Relaxed structures: KGeO6I

One point defect at a time was put into KGeO6I: I-on-Ge antisite; I interstitial. The perfect cell has 54 atoms. Its lattice was held, and the atoms relaxed.

A neutral I-on-Ge antisite in KGeO6I (P312), 54-atom cell, spin-polarized, relaxed in r2SCAN:
{"group": "R32", "cell": {"a": 8.711, "c": 36.273}, "sites": [["Ge", "3b", 0, 0, 0.5], ["Ge", "6c", 0, 0, 0.1669], ["Ge", "6c", 0, 0, 0.3338], ["I", "3a", 0, 0, 0], ["I", "9d", 0, 0.3516, 0], ["I", "9e", 0, 0.3337, 0.5], ["K", "18f", 0.0003, 0.6727, 0.5818], ["O", "18f", 0.0717, 0.2011, 0.6364], ["O", "18f", 0.0779, 0.2063, 0.4705], ["O", "18f", 0.079, 0.2064, 0.1374], ["O", "18f", 0.0792, 0.207, 0.8037], ["O", "18f", 0.0832, 0.2281, 0.9683], ["O", "18f", 0.095, 0.2054, 0.3042]]}

A neutral I-on-Ge antisite in KGeO6I (P312), 54-atom cell, spin-polarized, relaxed in PBEsol:
{"group": "R32", "cell": {"a": 8.741, "c": 36.226}, "sites": [["Ge", "3a", 0, 0, 0], ["Ge", "6c", 0, 0, 0.1663], ["Ge", "6c", 0, 0, 0.3331], ["I", "3b", 0, 0, 0.5], ["I", "9d", 0, 0.3337, 0], ["I", "9e", 0, 0.3511, 0.5], ["K", "18f", 0, 0.672, 0.9184], ["O", "18f", 0.0721, 0.2011, 0.1361], ["O", "18f", 0.0778, 0.2059, 0.9701], ["O", "18f", 0.0788, 0.206, 0.6369], ["O", "18f", 0.079, 0.2065, 0.3033], ["O", "18f", 0.0828, 0.2272, 0.468], ["O", "18f", 0.0943, 0.2052, 0.8038]]}

A neutral I interstitial in KGeO6I (P312), 54-atom cell, spin-polarized, relaxed in r2SCAN:
{"group": "C2", "cell": {"a": 15.087, "b": 8.711, "c": 13.095, "beta": 112.58}, "sites": [["Ge", "4c", 0.0702, 0.6703, 0.2383], ["Ge", "4c", 0.0982, 0.1762, 0.7641], ["Ge", "4c", 0.2366, 0.1704, 0.2428], ["I", "2b", 0, 0.0166, 0.5], ["I", "4c", 0.0697, 0.3379, 0.2388], ["I", "4c", 0.0986, 0.8312, 0.7646], ["I", "4c", 0.2374, 0.8373, 0.2422], ["K", "2a", 0, 0.0047, 0], ["K", "2b", 0, 0.5062, 0.5], ["K", "4c", 0.1654, 0.5034, 0.0018], ["K", "4c", 0.2118, 0.0036, 0.5007], ["O", "4c", 0.0033, 0.6892, 0.6735], ["O", "4c", 0.0039, 0.5028, 0.1492], ["O", "4c", 0.0058, 0.3211, 0.6754], ["O", "4c", 0.0229, 0.1971, 0.85], ["O", "4c", 0.0229, 0.0135, 0.6729], ["O", "4c", 0.023, 0.8082, 0.8527], ["O", "4c", 0.1385, 0.503, 0.3265], ["O", "4c", 0.1435, 0.3109, 0.1524], ["O", "4c", 0.1456, 0.6967, 0.1523], ["O", "4c", 0.1614, 0.1969, 0.3302], ["O", "4c", 0.1631, 0.0083, 0.8495], ["O", "4c", 0.164, 0.8109, 0.3301], ["O", "4c", 0.1681, 0.0034, 0.157], ["O", "4c", 0.171, 0.1934, 0.6727], ["O", "4c", 0.1722, 0.813, 0.6721], ["O", "4c", 0.1907, 0.3194, 0.8481], ["O", "4c", 0.1929, 0.6909, 0.8508], ["O", "4c", 0.194, 0.5024, 0.6665]]}

A neutral I interstitial in KGeO6I (P312), 54-atom cell, spin-polarized, relaxed in PBEsol:
{"group": "C2", "cell": {"a": 15.141, "b": 8.741, "c": 13.087, "beta": 112.68}, "sites": [["Ge", "4c", 0.0711, 0.6704, 0.2393], ["Ge", "4c", 0.0974, 0.1763, 0.7634], ["Ge", "4c", 0.2374, 0.1704, 0.2434], ["I", "2b", 0, 0.0149, 0.5], ["I", "4c", 0.0705, 0.3379, 0.2396], ["I", "4c", 0.0978, 0.8311, 0.7638], ["I", "4c", 0.2383, 0.8373, 0.2431], ["K", "2a", 0, 0.0043, 0], ["K", "2b", 0, 0.5063, 0.5], ["K", "4c", 0.1656, 0.5037, 0.0018], ["K", "4c", 0.21, 0.0037, 0.5007], ["O", "4c", 0.0019, 0.6898, 0.6714], ["O", "4c", 0.0042, 0.5034, 0.1491], ["O", "4c", 0.0045, 0.3201, 0.6732], ["O", "4c", 0.0212, 0.0128, 0.6721], ["O", "4c", 0.0224, 0.8083, 0.8527], ["O", "4c", 0.0226, 0.1969, 0.8504], ["O", "4c", 0.1394, 0.5034, 0.3287], ["O", "4c", 0.1441, 0.311, 0.152], ["O", "4c", 0.1459, 0.6965, 0.1522], ["O", "4c", 0.1627, 0.0084, 0.8496], ["O", "4c", 0.1632, 0.1972, 0.3321], ["O", "4c", 0.1653, 0.8105, 0.3323], ["O", "4c", 0.1685, 0.0036, 0.1565], ["O", "4c", 0.1691, 0.1935, 0.6703], ["O", "4c", 0.1708, 0.8131, 0.6702], ["O", "4c", 0.1902, 0.319, 0.8486], ["O", "4c", 0.1927, 0.6908, 0.8512], ["O", "4c", 0.1929, 0.5031, 0.6646]]}

A neutral I interstitial in KGeO6I (P312), 54-atom cell, spin-polarized, relaxed in r2SCAN+rVV10:
{"group": "C2", "cell": {"a": 15.05, "b": 8.689, "c": 12.924, "beta": 112.84}, "sites": [["Ge", "4c", 0.0703, 0.6673, 0.7376], ["Ge", "4c", 0.0983, 0.1732, 0.2657], ["Ge", "4c", 0.2369, 0.1673, 0.7429], ["I", "2a", 0, 0.0144, 0], ["I", "4c", 0.0697, 0.3349, 0.738], ["I", "4c", 0.0986, 0.8281, 0.2656], ["I", "4c", 0.2377, 0.8342, 0.742], ["K", "2a", 0, 0.5027, 0], ["K", "2b", 0, 0.0015, 0.5], ["K", "4c", 0.1651, 0.5003, 0.5018], ["K", "4c", 0.2105, 0.0003, 0.0011], ["O", "4c", 0.0029, 0.6857, 0.1729], ["O", "4c", 0.004, 0.5001, 0.647], ["O", "4c", 0.0058, 0.3186, 0.1754], ["O", "4c", 0.0211, 0.011, 0.1741], ["O", "4c", 0.0235, 0.1947, 0.3528], ["O", "4c", 0.0235, 0.8046, 0.3551], ["O", "4c", 0.1391, 0.4999, 0.8271], ["O", "4c", 0.1434, 0.3076, 0.6506], ["O", "4c", 0.1453, 0.6939, 0.6505], ["O", "4c", 0.1617, 0.1937, 0.8312], ["O", "4c", 0.1636, 0.0053, 0.3521], ["O", "4c", 0.1645, 0.8077, 0.8312], ["O", "4c", 0.1679, 0.0005, 0.656], ["O", "4c", 0.1705, 0.1892, 0.1723], ["O", "4c", 0.1719, 0.8109, 0.1712], ["O", "4c", 0.1912, 0.3168, 0.3502], ["O", "4c", 0.1929, 0.4992, 0.1651], ["O", "4c", 0.1934, 0.6873, 0.3526]]}
